Relaxed crystal structures

BaRu2Ge2 (Fddd), relaxed in r2SCAN:
{"group": "Fddd", "origin": 1, "cell": {"a": 6.478, "b": 10.573, "c": 12.61}, "sites": [["Ba", "8a", 0, 0, 0], ["Ru", "16g", 0, 0, 0.3762], ["Ge", "16f", 0, 0.3237, 0]]}

La2Ru3Ge5 (Ibam), relaxed in r2SCAN:
{"group": "Ibam", "cell": {"a": 10.03, "b": 12.557, "c": 5.93}, "sites": [["La", "8j", 0.2692, 0.3643, 0], ["Ru", "8j", 0.0947, 0.1451, 0], ["Ru", "4b", 0.5, 0, 0.25], ["Ge", "4a", 0, 0, 0.25], ["Ge", "8g", 0, 0.2882, 0.25], ["Ge", "8j", 0.3332, 0.0925, 0]]}

SrRu2Ge2 (Fddd), relaxed in r2SCAN:
{"group": "Fddd", "origin": 1, "cell": {"a": 6.146, "b": 10.4, "c": 12.824}, "sites": [["Sr", "8a", 0, 0, 0], ["Ru", "16g", 0, 0, 0.3798], ["Ge", "16f", 0, 0.3199, 0]]}

Na3Ru4Ge4 (I-43m), relaxed in r2SCAN:
{"group": "I-43m", "cell": {"a": 7.522}, "sites": [["Na", "6b", 0, 0.5, 0.5], ["Ru", "8c", 0.1286, 0.1286, 0.1286], ["Ge", "8c", 0.3119, 0.3119, 0.3119]]}

Ca3Ru4Ge4 (I-43m), relaxed in r2SCAN:
{"group": "I-43m", "cell": {"a": 7.559}, "sites": [["Ca", "6b", 0, 0.5, 0.5], ["Ru", "8c", 0.1317, 0.1317, 0.1317], ["Ge", "8c", 0.3139, 0.3139, 0.3139]]}

CaRu2Ge2 (Fddd), relaxed in PBE:
{"group": "Fddd", "origin": 1, "cell": {"a": 5.805, "b": 10.329, "c": 13.224}, "sites": [["Ca", "8a", 0, 0, 0], ["Ru", "16g", 0, 0, 0.3838], ["Ge", "16f", 0, 0.3162, 0]]}

KRu2Ge2 (Fddd), relaxed in r2SCAN:
{"group": "Fddd", "origin": 1, "cell": {"a": 6.604, "b": 10.406, "c": 12.27}, "sites": [["K", "8a", 0, 0, 0], ["Ru", "16g", 0, 0, 0.3766], ["Ge", "16f", 0, 0.3177, 0]]}

SrRu2GeB (F222), relaxed in PBE:
{"group": "F222", "cell": {"a": 6.263, "b": 9.843, "c": 11.874}, "sites": [["Sr", "4a", 0, 0, 0], ["Sr", "4c", 0.25, 0.25, 0.25], ["Ru", "8g", 0, 0, 0.3464], ["Ru", "8h", 0.25, 0.25, 0.6371], ["Ge", "8f", 0, 0.3306, 0], ["B", "8i", 0.25, 0.582, 0.25]]}

NaSrRu4Ge4 (F222), relaxed in r2SCAN:
{"group": "F222", "cell": {"a": 6.221, "b": 10.239, "c": 12.657}, "sites": [["Na", "4a", 0, 0, 0], ["Sr", "4c", 0.25, 0.25, 0.25], ["Ru", "8g", 0, 0, 0.3801], ["Ru", "8h", 0.25, 0.25, 0.6296], ["Ge", "8f", 0, 0.3152, 0], ["Ge", "8i", 0.25, 0.5663, 0.25]]}

SrRu2GaGe (Fdd2), relaxed in PBE:
{"group": "Fdd2", "cell": {"a": 13.074, "b": 6.106, "c": 10.504}, "sites": [["Sr", "8a", 0, 0, 0], ["Ru", "16b", 0.3836, -0.0077, 0.9974], ["Ge", "8a", 0, 0, 0.3143], ["Ga", "8a", 0, 0, 0.6855]]}

Sr2MnRu3Ge4 (C2), relaxed in PBE:
{"group": "C2", "cell": {"a": 6.142, "b": 12.947, "c": 6.014, "beta": 119.9}, "sites": [["Sr", "2a", 0, 0, 0], ["Sr", "2b", 0, 0.7463, 0.5], ["Mn", "2a", 0, 0.3827, 0], ["Ru", "2a", 0, 0.6122, 0], ["Ru", "2b", 0, 0.1316, 0.5], ["Ru", "2b", 0, 0.3661, 0.5], ["Ge", "4c", 0.3141, 0.9997, 0.6259], ["Ge", "4c", 0.8141, 0.248, 0.1293]]}

YRu2Ge2 (I4/mmm), relaxed in r2SCAN:
{"group": "I4/mmm", "cell": {"a": 4.244, "c": 9.794}, "sites": [["Y", "2a", 0, 0, 0], ["Ru", "4d", 0, 0.5, 0.25], ["Ge", "4e", 0, 0, 0.3688]]}

Sr3Ru8Ge8 (C222), no spin, relaxed in r2SCAN:
{"group": "C222", "cell": {"a": 10.261, "b": 12.592, "c": 6.295}, "sites": [["Sr", "2c", 0.5, 0, 0.5], ["Sr", "4k", 0.25, 0.25, 0.248], ["Ru", "4g", 0, 0.3801, 0], ["Ru", "4h", 0, 0.878, 0.5], ["Ru", "8l", 0.2474, 0.6291, 0.2524], ["Ge", "4e", 0.3128, 0, 0], ["Ge", "4f", 0.8188, 0, 0.5], ["Ge", "8l", 0.5668, 0.2524, 0.2447]]}

SrRu2GeSi (Fdd2), relaxed in PBE:
{"group": "Fdd2", "cell": {"a": 12.691, "b": 6.149, "c": 10.363}, "sites": [["Sr", "8a", 0, 0, 0], ["Ru", "16b", 0.3793, 0.0081, 0.0026], ["Ge", "8a", 0, 0, 0.3194], ["Si", "8a", 0, 0, 0.679]]}

SrRu2GeSi (Fdd2), relaxed in r2SCAN:
{"group": "Fdd2", "cell": {"a": 12.499, "b": 6.18, "c": 10.309}, "sites": [["Sr", "8a", 0, 0, 0], ["Ru", "16b", 0.3783, 0.0075, 0.0022], ["Ge", "8a", 0, 0, 0.3198], ["Si", "8a", 0, 0, 0.6782]]}
